Relaxed structures from a DFT study of these cases:
- the reaction Ga(tfac)2* + Htfac(g) → Ga(tfac)3* + H* (on O) (tfac = trifluoroacetylacetonate) at a top Ga atom (originally bonded to 3 O) on bare β-Ga2O3(010)
- the reaction Ga(tfac)3* + 3 H* (on O) → Ga vacancy holding 3 H + Ga(tfac)3(g) (tfac = trifluoroacetylacetonate) at a top Ga atom (originally bonded to 3 O) on bare β-Ga2O3(010)
- the reaction Ga* + 3 Htfac(g) → Ga vacancy holding 3 H + Ga(tfac)3(g) (tfac = trifluoroacetylacetonate) at a top Ga atom (originally bonded to 3 O) on bare β-Ga2O3(010)
- the etch reaction 1/2 Ga2O3(s) + 3 Htfac(g) → Ga(tfac)3(g) + 1.5 H2O(g) (tfac = trifluoroacetylacetonate) of bulk Ga2O3 (C2/m)
- a top Ga atom (originally bonded to 3 O) carrying 2 tfac (the surface has 2 H on its O atoms; tfac = trifluoroacetylacetonate) on bare β-Ga2O3(010)
- a top Ga atom (originally bonded to 3 O) carrying 3 tfac (the surface has 3 H on its O atoms; tfac = trifluoroacetylacetonate) on bare β-Ga2O3(010)

They can include metastable forms and reference structures, such as a clean host or a free molecule. Learned potentials proposed many of the starting structures, and made any amorphous part.

A slab (C15F9Ga48H15O78), relaxed in r2SCAN+rVV10 with the first 40 atoms held:
165
Lattice="11.595 0 0 -2.9132 11.8541 0 0 0 27.5" pbc="T T F"
O 1.456 0.069 6.014
O 7.253 0.069 6.014
O 1.499 3.641 6.036
O 7.296 3.641 6.036
O 4.134 3.983 6
O 9.931 3.983 6
O -1.263 7.878 6
O 4.535 7.878 6
O 1.372 8.219 6.035
O 7.17 8.219 6.035
O 1.416 11.791 6.014
O 7.213 11.791 6.014
Ga 1.415 1.8 6.404
Ga 7.213 1.8 6.404
Ga -0.049 4.481 6.366
Ga 5.748 4.481 6.366
Ga 2.92 7.38 6.366
Ga 8.718 7.38 6.366
Ga 1.456 10.06 6.404
Ga 7.253 10.06 6.404
Ga 4.34 0.983 7.488
Ga 10.137 0.983 7.488
Ga 3.006 4.064 7.471
Ga 8.803 4.064 7.471
Ga -0.135 7.796 7.471
Ga 5.663 7.796 7.471
Ga -1.469 10.877 7.488
Ga 4.329 10.877 7.488
O 0.099 5.854 7.574
O 5.896 5.854 7.574
O 2.772 6.006 7.574
O 8.57 6.006 7.574
O 0.068 2.008 7.723
O 5.866 2.008 7.723
O 2.818 2.07 7.684
O 8.616 2.07 7.684
O 0.053 9.79 7.684
O 5.85 9.79 7.684
O 2.803 9.852 7.722
O 8.6 9.852 7.722
O 4.192 4.078 9.046
O 9.992 4.094 9.021
O 4.287 0.01 9.119
O 10.099 0.008 9.095
O 1.583 3.886 9.084
O 7.335 3.873 9.13
O -1.336 7.777 9.054
O 4.495 7.804 9.081
O 1.293 7.985 9.132
O 7.101 7.992 9.148
O -1.418 11.837 9.1
O 4.353 11.804 9.143
Ga 1.356 1.895 9.218
Ga 0.026 4.906 9.17
Ga 5.802 4.93 9.185
Ga 8.637 6.936 9.195
Ga 2.868 6.967 9.187
Ga 1.537 9.957 9.2
Ga 7.319 9.963 9.234
Ga 7.124 1.868 9.292
Ga 2.99 4.045 10.516
Ga 8.808 4.006 10.484
Ga 10.118 1.07 10.59
O 2.779 2.058 10.643
O 8.593 2.095 10.578
Ga -0.186 7.781 10.551
Ga 5.667 7.857 10.614
O 0.041 9.763 10.634
Ga -1.487 10.876 10.647
Ga 4.306 1 10.675
O 0.141 1.922 10.666
O 0.049 5.913 10.674
O 8.586 5.913 10.707
O 2.856 5.967 10.698
O 5.854 5.954 10.691
O 5.898 9.811 10.687
O 2.694 9.944 10.745
O 8.533 9.964 10.726
Ga 4.32 10.809 10.698
O 5.95 1.779 10.815
O 1.536 3.915 12.005
O 4.258 3.962 12.001
O 10.011 3.982 12.012
O -1.385 7.835 12.095
Ga 1.321 9.915 12.095
O 1.54 0.011 12.205
O 10.036 0.106 12.181
O 7.182 3.776 12.188
Ga 5.754 4.953 12.233
O 4.47 7.908 12.16
O 1.395 7.978 12.218
O 7.176 8.028 12.224
Ga 1.265 1.949 12.255
Ga -0.011 4.927 12.265
Ga 2.916 6.903 12.317
Ga 8.647 6.889 12.308
Ga 7.411 10.033 12.265
O 1.323 11.811 12.253
O 4.354 11.776 12.307
Ga 6.86 1.835 12.548
H 4.929 11.318 12.95
Ga 8.691 4.015 13.308
Ga 2.935 4.106 13.322
Ga -0.165 7.724 13.528
Ga 10.12 1.302 13.574
O 0.06 2.173 13.629
Ga 5.691 7.995 13.602
O 0.17 9.612 13.626
Ga 4.074 1.076 13.747
O 8.534 2.221 13.742
O 2.733 2.338 13.683
O 0.065 5.935 13.737
O 5.954 6.057 13.724
O 6.108 9.874 13.71
Ga -1.22 10.813 13.735
O 3 5.816 13.772
O 8.502 5.751 13.766
O 8.673 10.18 13.821
O 5.678 1.796 13.948
H 6.927 5.932 13.962
O 2.729 0.093 14.888
O 4.363 8.085 15.004
H 2.214 0.886 15.113
H 2.053 7.203 15.139
O -1.434 7.855 15.106
Ga 7.316 10.034 15.157
O 10.337 0.347 15.31
O 7.193 8.041 15.329
C 3.462 8.75 15.567
H -0.372 2.938 15.677
C 2.176 8.034 15.839
H 0.208 5.978 15.861
H 1.325 8.715 15.866
H 9.511 2.719 16.063
C -1.598 7.084 16.084
C 3.568 10.067 16.084
C 10.737 1.01 16.351
C 10.524 2.481 16.389
C 7.505 7.313 16.356
H 2.631 10.517 16.383
F 5.542 5.98 16.502
O 5.928 10.376 16.486
C 4.702 10.707 16.53
F 7.782 1.21 16.566
O 8.614 10.006 16.602
C -0.454 6.311 16.659
C 8.744 6.907 16.752
H 2.275 7.587 16.835
H -0.803 5.463 17.245
C 6.314 6.818 17.201
C 7.391 0.161 17.314
H 0.092 6.977 17.333
C 11.42 0.398 17.405
H 10.697 2.875 17.388
C 8.889 10.919 17.424
H 8.78 6.297 17.64
F 5.551 7.846 17.603
F 6.119 0.38 17.668
F -0.713 9.819 18.039
H 0.133 1.022 18.228
F 6.705 6.167 18.312
F 8.13 0.173 18.436
C -1.803 10.409 18.557
F 9.138 9.491 19.282
F -1.395 11.377 19.384

A slab (C15F9Ga48H15O78), relaxed in r2SCAN+rVV10 with the first 40 atoms held:
165
Lattice="11.595 0 0 -2.9132 11.8541 0 0 0 27.5" pbc="T T F"
O 1.456 0.069 6.014
O 7.253 0.069 6.014
O 1.499 3.641 6.036
O 7.296 3.641 6.036
O 4.134 3.983 6
O 9.931 3.983 6
O -1.263 7.878 6
O 4.535 7.878 6
O 1.372 8.219 6.035
O 7.17 8.219 6.035
O 1.416 11.791 6.014
O 7.213 11.791 6.014
Ga 1.415 1.8 6.404
Ga 7.213 1.8 6.404
Ga -0.049 4.481 6.366
Ga 5.748 4.481 6.366
Ga 2.92 7.38 6.366
Ga 8.718 7.38 6.366
Ga 1.456 10.06 6.404
Ga 7.253 10.06 6.404
Ga 4.34 0.983 7.488
Ga 10.137 0.983 7.488
Ga 3.006 4.064 7.471
Ga 8.803 4.064 7.471
Ga -0.135 7.796 7.471
Ga 5.663 7.796 7.471
Ga -1.469 10.877 7.488
Ga 4.329 10.877 7.488
O 0.099 5.854 7.574
O 5.896 5.854 7.574
O 2.772 6.006 7.574
O 8.57 6.006 7.574
O 0.068 2.008 7.723
O 5.866 2.008 7.723
O 2.818 2.07 7.684
O 8.616 2.07 7.684
O 0.053 9.79 7.684
O 5.85 9.79 7.684
O 2.803 9.852 7.722
O 8.6 9.852 7.722
O 4.193 4.078 9.046
O 9.993 4.092 9.02
O 4.287 0.01 9.119
O 10.098 0.008 9.095
O 1.583 3.886 9.084
O 7.336 3.872 9.131
O -1.335 7.777 9.054
O 4.495 7.804 9.082
O 1.293 7.985 9.132
O 7.101 7.992 9.148
O -1.418 11.838 9.1
O 4.354 11.804 9.143
Ga 1.356 1.895 9.219
Ga 0.027 4.906 9.169
Ga 5.802 4.93 9.185
Ga 8.637 6.936 9.195
Ga 2.868 6.967 9.187
Ga 1.537 9.957 9.199
Ga 7.318 9.962 9.234
Ga 7.124 1.868 9.292
Ga 2.99 4.045 10.516
Ga 8.811 4.005 10.483
Ga 10.117 1.068 10.591
O 2.779 2.059 10.642
O 8.592 2.095 10.579
Ga -0.184 7.78 10.551
Ga 5.667 7.857 10.615
O 0.041 9.764 10.633
Ga -1.488 10.876 10.646
Ga 4.305 1.001 10.674
O 0.14 1.921 10.667
O 0.047 5.912 10.674
O 8.586 5.912 10.706
O 2.855 5.967 10.699
O 5.853 5.954 10.693
O 5.897 9.81 10.688
O 2.694 9.945 10.744
O 8.532 9.964 10.725
Ga 4.32 10.809 10.698
O 5.95 1.779 10.814
O 1.534 3.915 12.006
O 4.256 3.963 12.004
O 10.01 3.979 12.013
O -1.384 7.835 12.095
Ga 1.322 9.915 12.092
O 1.542 0.012 12.202
O 10.031 0.102 12.181
O 7.18 3.775 12.191
Ga 5.752 4.952 12.234
O 4.469 7.91 12.163
O 1.394 7.977 12.212
O 7.176 8.027 12.222
Ga 1.262 1.949 12.258
Ga -0.013 4.927 12.264
Ga 2.916 6.903 12.318
Ga 8.648 6.888 12.308
Ga 7.414 10.031 12.268
O 1.323 11.812 12.253
O 4.351 11.775 12.309
Ga 6.857 1.836 12.549
H 4.931 11.322 12.951
Ga 8.689 4.013 13.309
Ga 2.931 4.109 13.324
Ga -0.161 7.723 13.524
Ga 10.115 1.295 13.576
O 0.056 2.165 13.631
Ga 5.692 7.994 13.602
O 0.174 9.612 13.622
Ga 4.071 1.079 13.746
O 8.53 2.218 13.746
O 2.73 2.34 13.685
O 0.066 5.933 13.736
O 5.954 6.059 13.723
O 6.119 9.868 13.724
Ga -1.214 10.813 13.731
O 8.501 5.75 13.766
O 3.001 5.819 13.774
O 8.682 10.172 13.81
O 5.676 1.799 13.949
H 6.927 5.932 13.962
O 2.73 0.092 14.886
O 4.379 8.104 15.015
H 2.212 0.882 15.113
H 2.079 7.24 15.141
O -1.418 7.853 15.103
Ga 7.343 10.018 15.161
O 10.333 0.334 15.307
O 7.218 8.028 15.337
C 3.495 8.764 15.609
H -0.367 2.949 15.701
C 2.181 8.083 15.829
H 1.347 8.786 15.784
H 0.288 6.052 15.883
H 9.509 2.695 16.036
C -1.571 7.085 16.085
C 3.637 10.041 16.213
C 10.756 1.002 16.336
C 10.516 2.469 16.386
C 7.533 7.299 16.361
F 5.574 5.959 16.486
O 6.012 10.338 16.547
O 8.692 10.009 16.568
H 2.713 10.478 16.564
C -0.421 6.321 16.662
C 4.787 10.647 16.667
C 8.775 6.901 16.757
H 2.204 7.67 16.843
F 7.988 1.122 16.997
H -0.765 5.431 17.185
C 6.345 6.787 17.199
C 11.491 0.404 17.363
H 10.654 2.851 17.395
H 0.064 6.968 17.401
C -2.603 10.934 17.367
C 7.508 0.011 17.592
H 8.817 6.289 17.645
F 5.577 7.805 17.619
F -0.509 9.97 17.85
F 6.236 0.261 17.922
H 0.227 1.038 18.17
F 6.739 6.118 18.298
C -1.614 10.456 18.442
F 5.285 11.696 18.731
F -2.157 9.466 19.162
F -1.238 11.424 19.283

A molecule (C15F9GaH12O6), relaxed in r2SCAN+rVV10:
43
C15F9GaH12O6
Ga 0.149 0.21 -0.112
O -0.493 1.655 -1.254
C 0.224 2.257 -2.106
C -0.583 3.261 -2.939
F 0.162 3.899 -3.855
F -1.574 2.632 -3.588
F -1.135 4.188 -2.145
C 1.58 2.119 -2.346
C 2.399 1.238 -1.615
C 3.864 1.169 -1.909
O 1.988 0.47 -0.694
H 2.03 2.725 -3.116
H 4.107 0.158 -2.241
H 4.173 1.885 -2.666
H 4.42 1.34 -0.986
O -1.69 -0.098 0.511
C -2.342 -1.148 0.233
C -3.578 -1.318 1.123
F -4.311 -2.396 0.807
F -3.198 -1.446 2.405
F -4.373 -0.244 1.038
C -2.065 -2.101 -0.729
C -0.964 -2.007 -1.602
C -0.777 -3.032 -2.674
O -0.089 -1.09 -1.557
H -2.74 -2.935 -0.837
H -1.601 -3.74 -2.725
H 0.154 -3.569 -2.484
H -0.662 -2.528 -3.635
O 0.736 -1.271 1.043
C 0.653 -1.218 2.306
C 0.793 -2.599 2.957
F 0.78 -2.553 4.297
F 1.936 -3.185 2.579
F -0.221 -3.388 2.566
C 0.457 -0.109 3.108
C 0.348 1.196 2.59
C 0.205 2.356 3.522
O 0.362 1.48 1.354
H 0.416 -0.247 4.177
H 0.351 2.078 4.563
H -0.799 2.771 3.4
H 0.908 3.138 3.237
